Relaxed point defects in SrTa2N4 (Pnma)

Each is one defect in a periodic cell, named by the atoms that it adds and removes. Nearby atoms may have rearranged, and its site needn't be the most stable one. Unless it was free, the lattice is the bulk crystal's, which may come from another functional.

One N vacancy (N63Sr16Ta32, charge +3), loosely relaxed in r2SCAN+rVV10:
111
Lattice="-9.8513 -6.2679 0 9.8513 -6.2679 0 0 -6.2679 11.2655" pbc="T T T"
N -3.836 -8.613 0.199
N 6.016 -8.624 0.199
N -3.83 -5.484 0.208
N 6.01 -5.485 0.201
N -0.699 -11.753 0.834
N -0.7 -8.621 0.849
N -0.698 -5.486 0.83
N -0.699 -2.352 0.849
Ta 0.723 -10.191 1.173
Ta -5.619 -8.612 1.177
Ta 4.231 -8.615 1.176
Ta 0.742 -7.053 1.169
Ta -9.126 -7.038 1.176
Ta -5.623 -5.479 1.173
Ta 4.226 -5.479 1.17
Ta 0.742 -3.909 1.168
N 2.033 -11.755 1.646
N 2.035 -8.626 1.638
N 2.027 -5.487 1.631
N 2.035 -2.348 1.639
Sr -2.52 -10.174 1.703
Sr -2.501 -7.055 1.736
Sr 7.332 -7.067 1.703
Sr -2.501 -3.918 1.737
N -5.164 -10.186 2.447
N 4.687 -7.051 2.447
N 4.695 -10.179 2.464
N -5.156 -7.057 2.464
N -0.203 -13.282 3.203
N -0.201 -10.223 3.204
N -0.226 -7.058 3.191
N -0.226 -3.911 3.191
N -2.896 -11.754 3.897
Sr 2.446 -10.172 3.864
Sr -7.404 -7.068 3.87
Sr 2.425 -7.037 3.871
Sr 2.426 -3.938 3.869
N -2.872 -8.637 4.045
N 6.979 -8.604 4.045
N -2.882 -5.486 3.994
Ta -1.025 -11.751 4.36
Ta 5.657 -10.174 4.449
Ta -4.265 -10.128 4.446
Ta -0.644 -8.616 4.42
Ta 9.21 -8.617 4.418
Ta -4.195 -7.054 4.448
Ta 5.585 -7.103 4.446
Ta -0.765 -5.482 4.449
N 4.215 -11.754 4.791
N -5.611 -8.627 4.793
N 4.24 -8.611 4.794
N 4.251 -5.485 4.806
N -8.74 -8.626 5.43
N 1.111 -8.616 5.432
N 1.11 -5.485 5.42
N -0.928 -13.188 5.831
N -0.931 -10.318 5.832
N 8.771 -10.191 5.841
N -1.08 -7.049 5.841
N -4.23 -13.325 6.452
N -4.229 -10.183 6.452
N 5.598 -10.188 6.451
N -4.254 -7.051 6.451
Ta -5.628 -11.76 6.81
Ta 4.218 -11.759 6.789
Ta -9.124 -10.251 6.777
Ta -5.629 -8.65 6.829
Ta 4.22 -8.604 6.829
Ta 0.728 -6.988 6.778
Ta 0.729 -13.461 6.982
Ta 0.73 -10.051 6.978
N 2.833 -13.295 7.189
N 2.834 -10.209 7.194
Sr -2.418 -14.88 7.341
N -6.952 -10.185 7.266
Sr -2.418 -8.625 7.341
N 2.899 -7.052 7.266
Sr -2.394 -11.753 7.419
Sr 7.426 -11.752 7.391
N 0.331 -11.756 8.022
N 0.215 -14.908 8.106
N 0.217 -8.603 8.104
N 0.243 -5.487 8.075
N -4.679 -11.755 8.802
N 5.145 -11.755 8.8
N -4.707 -8.618 8.789
N 5.144 -8.623 8.79
Sr -7.35 -11.752 9.524
Sr 2.514 -11.752 9.525
N -2.04 -16.453 9.631
Sr 2.498 -14.906 9.567
N -2.027 -13.314 9.628
N -2.028 -10.19 9.627
Sr 2.499 -8.598 9.568
N -2.039 -7.051 9.631
Ta -0.766 -14.899 10.137
Ta -4.217 -13.321 10.08
Ta 5.616 -13.325 10.068
Ta -0.708 -11.759 10.131
Ta 9.122 -11.759 10.111
Ta -4.216 -10.199 10.08
Ta 5.617 -10.195 10.068
Ta -0.765 -8.617 10.138
N 0.677 -16.452 10.443
N 0.687 -13.323 10.442
N 0.687 -10.182 10.441
N 0.676 -7.054 10.443
N 3.832 -13.326 11.044
N 3.832 -10.183 11.045
N -6.013 -13.312 11.054
N -6.013 -10.196 11.054

One N vacancy (N63Sr16Ta32, charge +1), relaxed in r2SCAN+rVV10:
111
Lattice="-9.8513 -6.2679 0 9.8513 -6.2679 0 0 -6.2679 11.2655" pbc="T T T"
N -3.831 -8.615 0.213
N 6.019 -8.622 0.213
N -3.829 -5.484 0.214
N 6.019 -5.484 0.209
N -0.694 -11.753 0.821
N -0.7 -8.62 0.833
N -0.703 -5.487 0.828
N -0.699 -2.354 0.834
Ta 0.717 -10.189 1.168
Ta -5.62 -8.61 1.18
Ta 4.23 -8.615 1.181
Ta 0.733 -7.055 1.175
Ta -9.133 -7.04 1.17
Ta -5.624 -5.478 1.184
Ta 4.229 -5.478 1.18
Ta 0.732 -3.906 1.175
N 2.031 -11.755 1.62
N 2.031 -8.62 1.623
N 2.029 -5.487 1.63
N 2.032 -2.354 1.624
Sr -2.506 -10.182 1.729
Sr -2.497 -7.054 1.744
Sr 7.345 -7.059 1.728
Sr -2.497 -3.919 1.745
N -5.16 -10.188 2.448
N 4.692 -7.049 2.448
N 4.694 -10.187 2.457
N -5.156 -7.051 2.458
N -0.218 -13.311 3.187
N -0.214 -10.193 3.187
N -0.228 -7.053 3.182
N -0.227 -3.919 3.181
N -2.873 -11.753 3.942
Sr 2.412 -10.19 3.878
Sr -7.435 -7.055 3.879
Sr 2.432 -7.049 3.878
Sr 2.431 -3.928 3.877
N -2.883 -8.624 4.031
N 6.965 -8.617 4.028
N -2.886 -5.487 4.009
Ta -0.909 -11.762 4.425
Ta -0.657 -8.631 4.42
Ta 9.199 -8.619 4.423
Ta -4.238 -10.155 4.462
Ta 5.644 -10.176 4.453
Ta -4.205 -7.058 4.454
Ta 5.615 -7.086 4.462
Ta -0.741 -5.489 4.46
N 4.205 -11.753 4.784
N -5.614 -8.632 4.795
N 4.234 -8.606 4.793
N 4.247 -5.485 4.81
N -8.742 -8.625 5.412
N 1.107 -8.62 5.416
N 1.102 -5.488 5.425
N -1.012 -13.246 5.841
N -1.011 -10.26 5.842
N 8.768 -10.19 5.844
N -1.082 -7.047 5.846
N 5.596 -10.194 6.448
N -4.257 -7.044 6.449
N -4.219 -13.322 6.458
N -4.22 -10.186 6.459
Ta -5.634 -11.758 6.814
Ta 4.132 -11.757 6.751
Ta -9.129 -10.206 6.798
Ta -5.623 -8.625 6.823
Ta 4.227 -8.621 6.823
Ta 0.721 -7.009 6.796
Ta 0.741 -13.378 6.911
Ta 0.737 -10.108 6.903
Sr -2.406 -14.878 7.347
N 2.866 -13.345 7.268
N -6.953 -10.191 7.262
N 2.87 -10.16 7.27
Sr -2.407 -8.623 7.345
N 2.9 -7.046 7.262
Sr -2.401 -11.751 7.413
Sr 7.393 -11.751 7.368
N 0.308 -11.755 8.037
N 0.223 -14.884 8.079
N 0.224 -8.628 8.085
N 0.245 -5.488 8.08
N -4.682 -11.755 8.811
N 5.137 -11.755 8.815
N -4.691 -8.62 8.799
N 5.161 -8.62 8.8
Sr 2.502 -14.894 9.541
Sr -7.349 -11.752 9.528
Sr 2.513 -11.751 9.533
Sr 2.501 -8.611 9.54
N -2.034 -16.453 9.624
N -2.026 -13.316 9.628
N -2.027 -10.189 9.627
N -2.034 -7.051 9.624
Ta -0.739 -14.896 10.111
Ta -4.215 -13.327 10.081
Ta 5.62 -13.32 10.066
Ta -0.708 -11.759 10.127
Ta 9.127 -11.76 10.086
Ta -4.216 -10.194 10.083
Ta 5.621 -10.201 10.066
Ta -0.739 -8.624 10.111
N 0.686 -16.448 10.432
N 0.69 -13.318 10.44
N 0.689 -10.188 10.441
N 0.685 -7.057 10.434
N -6.012 -13.32 11.049
N 3.834 -13.326 11.046
N -6.013 -10.19 11.049
N 3.834 -10.184 11.046

One N vacancy (N63Sr16Ta32, charge +2, atomic moments summing to 0.4 μB), loosely relaxed in r2SCAN+rVV10:
111
Lattice="-9.8513 -6.2679 0 9.8513 -6.2679 0 0 -6.2679 11.2655" pbc="T T T"
N -3.833 -8.614 0.207
N 6.017 -8.622 0.207
N -3.83 -5.484 0.214
N 6.015 -5.484 0.206
N -0.696 -11.753 0.827
N -0.7 -8.62 0.836
N -0.701 -5.487 0.829
N -0.699 -2.354 0.836
Ta 0.72 -10.19 1.172
Ta -5.621 -8.609 1.179
Ta 4.23 -8.613 1.179
Ta 0.738 -7.053 1.174
Ta -9.13 -7.038 1.174
Ta -5.624 -5.477 1.18
Ta 4.228 -5.477 1.177
Ta 0.738 -3.906 1.173
N 2.031 -11.755 1.632
N 2.032 -8.623 1.631
N 2.029 -5.487 1.63
N 2.033 -2.351 1.632
Sr -2.511 -10.179 1.72
Sr -2.499 -7.054 1.742
Sr 7.339 -7.062 1.719
Sr -2.499 -3.918 1.741
N -5.16 -10.187 2.447
N 4.691 -7.05 2.448
N 4.693 -10.184 2.463
N -5.159 -7.053 2.464
N -0.221 -13.303 3.191
N -0.217 -10.2 3.192
N -0.226 -7.055 3.185
N -0.226 -3.914 3.184
N -2.866 -11.753 3.925
Sr 2.42 -10.192 3.883
Sr -7.431 -7.051 3.887
Sr 2.43 -7.045 3.873
Sr 2.43 -3.931 3.872
N -2.881 -8.628 4.039
N 6.968 -8.614 4.036
N -2.882 -5.487 3.999
Ta -0.947 -11.758 4.399
Ta 5.652 -10.182 4.449
Ta -0.653 -8.629 4.42
Ta 9.2 -8.619 4.419
Ta -4.199 -7.053 4.45
Ta -4.246 -10.146 4.455
Ta 5.606 -7.091 4.454
Ta -0.75 -5.49 4.454
N 4.213 -11.753 4.795
N -5.607 -8.63 4.796
N 4.243 -8.608 4.796
N 4.252 -5.485 4.807
N -8.744 -8.628 5.42
N 1.107 -8.616 5.422
N 1.108 -5.486 5.421
N -0.986 -13.227 5.838
N -0.987 -10.278 5.84
N 8.768 -10.193 5.843
N -1.083 -7.043 5.844
N -4.225 -13.324 6.455
N -4.226 -10.184 6.455
N 5.597 -10.19 6.451
N -4.254 -7.049 6.452
Ta -5.632 -11.759 6.812
Ta 4.189 -11.757 6.778
Ta -9.13 -10.23 6.786
Ta -5.632 -8.637 6.827
Ta 4.218 -8.611 6.828
Ta 0.721 -6.998 6.786
Ta 0.731 -13.409 6.929
Ta 0.73 -10.09 6.925
N 2.854 -13.317 7.229
N 2.857 -10.187 7.233
Sr -2.413 -14.879 7.345
N -6.954 -10.189 7.262
Sr -2.414 -8.624 7.344
N 2.897 -7.048 7.263
Sr -2.396 -11.751 7.415
Sr 7.414 -11.751 7.381
N 0.317 -11.755 8.027
N 0.225 -14.883 8.081
N 0.226 -8.626 8.085
N 0.243 -5.487 8.078
N -4.682 -11.754 8.805
N 5.148 -11.754 8.807
N -4.698 -8.62 8.796
N 5.154 -8.619 8.797
Sr -7.35 -11.752 9.526
Sr 2.513 -11.752 9.522
N -2.036 -16.453 9.627
Sr 2.5 -14.898 9.551
N -2.028 -13.315 9.63
N -2.028 -10.19 9.629
Sr 2.5 -8.606 9.552
N -2.036 -7.051 9.628
Ta -0.75 -14.896 10.121
Ta -4.217 -13.324 10.081
Ta 5.618 -13.325 10.068
Ta -0.706 -11.759 10.13
Ta 9.124 -11.76 10.099
Ta -4.217 -10.199 10.083
Ta 5.619 -10.199 10.068
Ta -0.751 -8.623 10.12
N 0.682 -16.448 10.438
N 0.689 -13.32 10.441
N 0.688 -10.186 10.441
N 0.681 -7.057 10.439
N 3.833 -13.326 11.045
N 3.833 -10.184 11.046
N -6.013 -13.317 11.052
N -6.014 -10.193 11.052

One Ta vacancy (N64Sr16Ta31, charge -5), loosely relaxed in r2SCAN+rVV10:
111
Lattice="-9.8513 -6.2679 0 9.8513 -6.2679 0 0 -6.2679 11.2655" pbc="T T T"
N -3.822 -5.484 0.249
N -3.815 -8.6 0.259
N 6.035 -8.633 0.259
N 6.044 -5.481 0.317
N -0.699 -11.753 0.815
N -0.693 -8.609 0.821
N -0.681 -5.484 0.809
N -0.694 -2.361 0.821
Ta 0.703 -10.18 1.18
Ta -5.614 -8.611 1.197
Ta 4.238 -8.612 1.197
Ta -9.15 -7.042 1.18
Ta 0.719 -7.037 1.178
Ta -5.616 -5.476 1.178
Ta 4.22 -5.478 1.152
Ta 0.719 -3.918 1.177
N 2.021 -11.754 1.637
N 2.025 -8.623 1.629
N 2.026 -2.348 1.628
N 2.006 -5.485 1.677
Sr -2.504 -10.182 1.77
Sr 7.346 -7.055 1.769
Sr -2.509 -7.05 1.784
Sr -2.51 -3.919 1.783
N -5.203 -10.178 2.438
N 4.675 -10.163 2.393
N -5.178 -7.07 2.393
N 4.65 -7.055 2.438
N -0.231 -13.316 3.165
N -0.23 -10.185 3.166
N -0.243 -7.047 3.166
N -0.244 -3.919 3.165
Sr 2.429 -10.198 3.903
Sr 2.415 -7.057 3.902
Sr -7.423 -7.042 3.9
Sr 2.415 -3.914 3.902
N -2.924 -11.752 3.981
N -2.893 -8.65 3.958
N 6.959 -8.587 3.957
N -2.855 -5.484 4.037
Ta -0.726 -11.75 4.504
Ta 5.567 -10.27 4.543
Ta -4.204 -10.159 4.482
Ta -0.755 -8.634 4.455
Ta 9.093 -8.594 4.456
Ta 5.647 -7.078 4.484
Ta -4.284 -6.966 4.544
Ta -0.722 -5.479 4.457
N 4.306 -11.751 4.64
N -5.658 -8.608 4.808
N 4.195 -8.625 4.808
N 4.193 -5.484 4.805
N 1.104 -11.754 5.425
N -8.781 -8.63 5.405
N 1.07 -8.608 5.404
N 1.085 -5.484 5.42
N -1.117 -13.312 5.808
N -1.115 -10.193 5.811
N 8.751 -10.182 5.837
N -1.101 -7.055 5.838
N -4.225 -13.304 6.448
N -4.228 -10.202 6.447
N 5.707 -10.033 6.449
N -4.147 -7.205 6.449
Ta 0.827 -13.337 6.833
Ta -5.694 -11.754 6.788
Ta -9.128 -10.181 6.819
Ta 0.824 -10.163 6.836
Ta 4.239 -8.764 6.816
Ta -5.613 -8.477 6.813
Ta 0.722 -7.051 6.82
N 2.727 -13.562 7.341
Sr 7.255 -11.753 7.3
N -6.992 -10.236 7.282
N 2.73 -9.944 7.339
N 2.859 -7.001 7.281
Sr -2.395 -14.855 7.374
Sr -2.431 -11.752 7.366
Sr -2.396 -8.648 7.372
N 0.191 -14.911 8.091
N 0.276 -11.753 8.078
N 0.192 -8.595 8.091
N 0.216 -5.485 8.092
N -4.663 -11.753 8.836
N -4.668 -8.635 8.849
N 5.183 -8.604 8.848
N 5.319 -11.755 8.953
Sr 2.727 -11.749 9.181
Sr 2.499 -14.902 9.531
Sr -7.348 -11.75 9.503
Sr 2.499 -8.602 9.53
N -2.022 -16.445 9.643
N -2.005 -13.306 9.627
N -2.009 -10.195 9.627
N -2.022 -7.057 9.643
Ta -0.716 -14.88 10.078
Ta -4.218 -13.329 10.085
Ta 5.651 -13.307 10.085
Ta -0.618 -11.759 10.057
Ta 9.128 -11.758 10.059
Ta -4.217 -10.185 10.083
Ta 5.651 -10.208 10.087
Ta -0.716 -8.637 10.078
N 0.69 -16.454 10.441
N 0.729 -13.316 10.429
N 0.727 -10.187 10.429
N 0.69 -7.049 10.44
N -6.019 -13.311 11.016
N 3.839 -13.296 11.012
N -6.02 -10.198 11.017
N 3.838 -10.211 11.012

One Ta vacancy (N64Sr16Ta31, charge -4, atomic moments summing to 0.7 μB), loosely relaxed in r2SCAN+rVV10:
111
Lattice="-9.8513 -6.2679 0 9.8513 -6.2679 0 0 -6.2679 11.2655" pbc="T T T"
N -3.825 -5.482 0.241
N -3.823 -8.595 0.259
N 6.027 -8.636 0.258
N 6.042 -5.48 0.313
N -0.697 -11.753 0.819
N -0.692 -8.609 0.82
N -0.677 -5.485 0.808
N -0.692 -2.361 0.82
Ta 0.706 -10.176 1.181
Ta -5.612 -8.612 1.205
Ta 4.239 -8.607 1.205
Ta -9.146 -7.041 1.182
Ta 0.725 -7.035 1.178
Ta -5.624 -5.474 1.174
Ta 4.219 -5.474 1.15
Ta 0.725 -3.916 1.175
N 2.02 -11.754 1.638
N 2.029 -8.623 1.629
N 2.028 -2.349 1.628
N 2.009 -5.485 1.678
Sr -2.507 -10.182 1.766
Sr 7.343 -7.054 1.763
Sr -2.503 -7.045 1.766
Sr -2.503 -3.923 1.766
N -5.199 -10.175 2.447
N 4.668 -10.181 2.429
N -5.185 -7.052 2.431
N 4.654 -7.059 2.447
N -0.233 -13.318 3.166
N -0.232 -10.185 3.167
N -0.242 -7.049 3.166
N -0.242 -3.919 3.166
Sr 2.418 -10.182 3.904
N 6.96 -8.582 3.95
Sr -7.433 -7.057 3.901
Sr 2.414 -7.053 3.902
Sr 2.413 -3.919 3.901
N -2.917 -11.752 3.982
N -2.891 -8.655 3.952
N -2.854 -5.485 4.017
Ta -0.713 -11.747 4.508
Ta -4.211 -10.18 4.486
Ta 5.655 -10.19 4.527
Ta -0.732 -8.632 4.453
Ta 9.117 -8.592 4.455
Ta 5.642 -7.056 4.486
Ta -4.197 -7.044 4.526
Ta -0.724 -5.476 4.454
N 4.303 -11.751 4.616
N -5.652 -8.613 4.81
N 4.201 -8.622 4.81
N 4.202 -5.483 4.805
N 1.111 -11.754 5.427
N -8.78 -8.634 5.405
N 1.071 -8.603 5.405
N 1.081 -5.484 5.42
N -1.114 -13.315 5.811
N -1.113 -10.192 5.814
N 8.748 -10.185 5.839
N -1.103 -7.054 5.84
N -4.225 -13.311 6.449
N -4.226 -10.195 6.45
N 5.691 -10.069 6.419
N -4.164 -7.169 6.419
Ta 0.809 -13.336 6.838
Ta -5.682 -11.755 6.801
Ta -9.14 -10.187 6.82
Ta 0.805 -10.164 6.839
Ta 4.202 -8.749 6.818
Ta -5.647 -8.492 6.816
Ta 0.709 -7.045 6.82
N 2.725 -13.561 7.334
Sr 7.271 -11.753 7.315
N -6.983 -10.23 7.276
N 2.726 -9.946 7.334
N 2.869 -7.007 7.274
Sr -2.407 -14.866 7.369
Sr -2.43 -11.752 7.369
Sr -2.408 -8.639 7.368
N 0.188 -14.91 8.087
N 0.271 -11.753 8.077
N 0.19 -8.596 8.087
N 0.216 -5.485 8.094
N -4.673 -11.753 8.827
N -4.672 -8.629 8.842
N 5.179 -8.61 8.841
N 5.311 -11.755 8.949
Sr 2.726 -11.75 9.184
Sr 2.499 -14.9 9.541
Sr -7.35 -11.751 9.506
Sr 2.499 -8.603 9.541
N -2.03 -16.445 9.643
N -2.011 -13.308 9.63
N -2.015 -10.193 9.63
N -2.029 -7.057 9.643
Ta -0.72 -14.883 10.08
Ta -4.223 -13.33 10.083
Ta 5.656 -13.309 10.083
Ta -0.622 -11.762 10.061
Ta 9.126 -11.761 10.068
Ta -4.22 -10.192 10.083
Ta 5.661 -10.213 10.085
Ta -0.72 -8.639 10.079
N 0.687 -16.456 10.441
N 0.724 -13.318 10.427
N 0.722 -10.185 10.426
N 0.686 -7.046 10.441
N -6.019 -13.31 11.03
N 3.839 -13.301 11.028
N -6.02 -10.201 11.031
N 3.839 -10.207 11.028

One interstitial N atom (N65Sr16Ta32, charge +1), loosely relaxed in r2SCAN+rVV10:
113
Lattice="-9.8513 -6.2679 0 9.8513 -6.2679 0 0 -6.2679 11.2655" pbc="T T T"
N -3.868 -8.625 0.23
N 6.023 -8.62 0.227
N -3.905 -5.457 0.247
N 6.021 -5.488 0.237
N -0.679 -11.754 0.849
N -0.669 -5.48 0.836
N -0.678 -2.337 0.838
N -0.607 -8.636 0.909
Ta 0.735 -10.157 1.228
Ta -5.674 -8.631 1.234
Ta 4.211 -8.594 1.202
Ta 0.71 -7.069 1.168
Ta -9.134 -7.038 1.193
Ta 4.235 -5.484 1.206
Ta -5.662 -5.451 1.256
Ta 0.728 -3.932 1.293
N 2.044 -11.766 1.674
Sr -2.492 -10.181 1.74
N 2.066 -8.621 1.663
Sr -2.506 -7.055 1.732
N 2.039 -5.471 1.673
Sr -2.493 -3.924 1.733
N 2.049 -2.363 1.676
Sr 7.353 -7.053 1.767
N -5.159 -10.177 2.465
N 4.685 -10.177 2.471
N -5.17 -7.054 2.461
N 4.696 -7.046 2.467
N -0.225 -13.322 3.185
N -0.214 -10.192 3.195
N -0.234 -7.056 3.204
N -0.214 -3.921 3.175
Sr 2.437 -10.188 3.926
Sr -7.419 -7.061 3.912
Sr 2.425 -7.059 3.894
Sr 2.453 -3.932 3.943
N -2.884 -11.757 4.02
N -2.878 -8.622 4.002
N 6.967 -8.627 4.022
N -2.889 -5.487 3.996
Ta -0.714 -8.613 4.449
Ta -0.69 -11.746 4.463
Ta -4.188 -10.175 4.473
Ta 5.656 -10.172 4.459
Ta 9.168 -8.608 4.452
Ta -4.198 -7.04 4.464
Ta 5.646 -7.039 4.481
Ta -0.703 -5.5 4.468
N 4.237 -11.763 4.804
N -5.601 -8.621 4.812
N 4.239 -8.62 4.816
N 4.247 -5.489 4.816
N 1.099 -11.757 5.432
N -8.749 -8.626 5.415
N 1.094 -8.629 5.439
N 1.102 -5.508 5.423
N -1.074 -3.934 5.84
N -1.08 -13.333 5.855
N -1.089 -10.189 5.854
N -1.096 -7.054 5.858
N -4.233 -13.324 6.476
N -4.228 -10.182 6.467
N 5.61 -10.2 6.458
N -4.223 -7.048 6.466
Ta 0.72 -13.321 6.828
Ta -5.647 -11.771 6.818
Ta 4.215 -11.773 6.792
Ta -9.132 -10.182 6.822
Ta 0.717 -10.151 6.806
Ta -5.632 -8.636 6.808
Ta 4.199 -8.634 6.815
Ta 0.706 -7.029 6.832
Sr -2.434 -14.948 7.273
N 2.899 -13.323 7.262
Sr -2.435 -11.724 7.342
N -6.949 -10.19 7.256
N 2.891 -10.189 7.27
N 2.892 -7.053 7.275
Sr 7.431 -11.76 7.391
Sr -2.421 -8.621 7.389
N 0.306 -14.916 8.08
N 0.239 -11.776 8.105
N 0.231 -8.624 8.103
N 0.234 -5.489 8.097
N 5.169 -11.753 8.825
N -4.712 -11.739 8.829
N -4.684 -8.614 8.824
N 5.148 -8.621 8.825
N -1.935 -13.472 9.162
Sr 2.524 -14.877 9.514
Sr 2.563 -11.763 9.51
Sr -7.374 -11.728 9.524
Sr 2.486 -8.621 9.515
N -2.038 -7.035 9.643
N -2.016 -16.44 9.661
N -1.986 -10.206 9.66
Ta -0.63 -14.919 10.089
Ta -4.393 -13.281 10.137
Ta 5.626 -13.31 10.098
Ta 9.131 -11.705 10.123
Ta -0.517 -11.519 10.09
Ta -4.253 -10.17 10.122
Ta 5.61 -10.167 10.08
Ta -0.739 -8.506 10.112
N -2.217 -13.493 10.409
N 0.695 -13.319 10.44
N 0.693 -7.047 10.449
N 0.697 -16.456 10.456
N 0.749 -10.161 10.466
N -6.099 -13.32 11.064
N 3.83 -13.316 11.064
N -6.046 -10.16 11.062
N 3.828 -10.186 11.06

One interstitial N atom (N65Sr16Ta32, charge +3), loosely relaxed in r2SCAN+rVV10:
113
Lattice="-9.8513 -6.2679 0 9.8513 -6.2679 0 0 -6.2679 11.2655" pbc="T T T"
N -3.817 -8.627 0.204
N 6.001 -8.626 0.211
N -3.825 -5.494 0.218
N 5.997 -5.515 0.19
N -0.628 -11.732 0.804
N -0.695 -2.352 0.826
N -0.699 -5.505 0.851
Ta 1.079 -10.252 0.999
Ta -9.151 -7.047 1.133
Ta 0.713 -3.854 1.15
Ta -5.625 -8.614 1.157
Ta 4.223 -8.606 1.221
Ta -5.585 -5.5 1.196
Ta 4.216 -5.479 1.169
N -0.544 -8.793 1.343
Ta 0.746 -6.947 1.266
N 2.099 -11.852 1.613
Sr -2.614 -10.289 1.636
N 2.035 -5.483 1.631
N 2.029 -2.373 1.614
N 2.082 -8.611 1.672
Sr 7.351 -7.071 1.734
Sr -2.511 -3.921 1.727
Sr -2.515 -7.08 1.768
N -5.156 -10.196 2.442
N -5.152 -7.067 2.448
N 4.705 -10.192 2.465
N 4.688 -7.046 2.455
N -0.63 -9.194 2.62
N -0.001 -10.296 2.926
N -0.265 -13.286 3.184
N -0.176 -6.898 3.235
N -0.248 -3.885 3.169
Sr -7.44 -7.051 3.846
Sr 2.444 -10.18 3.936
Sr 2.417 -7.035 3.936
Sr 2.426 -3.915 3.862
N -2.885 -11.722 3.964
N -2.942 -8.595 4.043
N 6.948 -8.605 4.017
N -2.89 -5.471 4.007
Ta 5.642 -10.153 4.444
Ta -4.222 -10.139 4.437
Ta 9.158 -8.642 4.424
Ta -0.772 -5.42 4.432
Ta -0.831 -11.889 4.532
Ta -4.249 -7.02 4.476
Ta 5.62 -7.029 4.452
Ta -0.812 -8.453 4.618
N 4.218 -11.751 4.805
N -5.646 -8.609 4.796
N 4.231 -8.6 4.802
N 4.225 -5.47 4.797
N 1.068 -11.75 5.415
N -8.773 -8.601 5.412
N 1.055 -8.6 5.416
N 1.074 -5.46 5.456
N -1.13 -13.276 5.83
N -1.118 -10.15 5.808
N 8.744 -10.138 5.844
N -1.143 -7.014 5.863
N -4.264 -13.292 6.454
N -4.264 -10.172 6.457
N 5.582 -10.181 6.457
N -4.269 -7.049 6.471
Ta -9.123 -10.209 6.749
Ta 0.811 -13.202 6.777
Ta -5.636 -11.73 6.783
Ta 4.198 -11.729 6.808
Ta 0.664 -10.133 6.815
Ta -5.664 -8.621 6.788
Ta 4.181 -8.621 6.807
Ta 0.77 -7.011 6.874
N 2.862 -10.168 7.239
Sr -2.484 -14.86 7.292
N 2.848 -13.307 7.281
N -6.984 -10.167 7.262
N 2.847 -7.043 7.261
Sr -2.448 -11.728 7.42
Sr 7.408 -11.728 7.385
Sr -2.486 -8.608 7.421
N 0.15 -14.851 8.05
N 0.231 -11.76 8.09
N 0.211 -8.614 8.086
N 0.224 -5.477 8.081
N -4.703 -11.753 8.816
N 5.137 -11.757 8.8
N -4.72 -8.636 8.817
N 5.142 -8.621 8.794
Sr 2.538 -14.872 9.503
Sr -7.336 -11.775 9.488
Sr 2.46 -11.772 9.546
Sr 2.488 -8.638 9.533
N -2.04 -16.452 9.635
N -2.034 -13.337 9.6
N -2.035 -7.052 9.64
N -2.053 -10.199 9.654
Ta -0.637 -14.876 9.774
Ta 5.606 -10.201 10.032
Ta -4.22 -13.34 10.071
Ta 5.599 -13.343 10.093
Ta -0.774 -11.758 10.126
Ta 9.101 -11.739 10.084
Ta -4.259 -10.198 10.086
Ta -0.737 -8.612 10.08
N 0.695 -16.404 10.359
N 0.666 -10.209 10.433
N 0.686 -7.068 10.417
N 0.609 -13.437 10.539
N -6.006 -13.341 11.042
N 3.83 -10.196 11.036
N 3.814 -13.331 11.053
N -6.081 -10.205 11.07
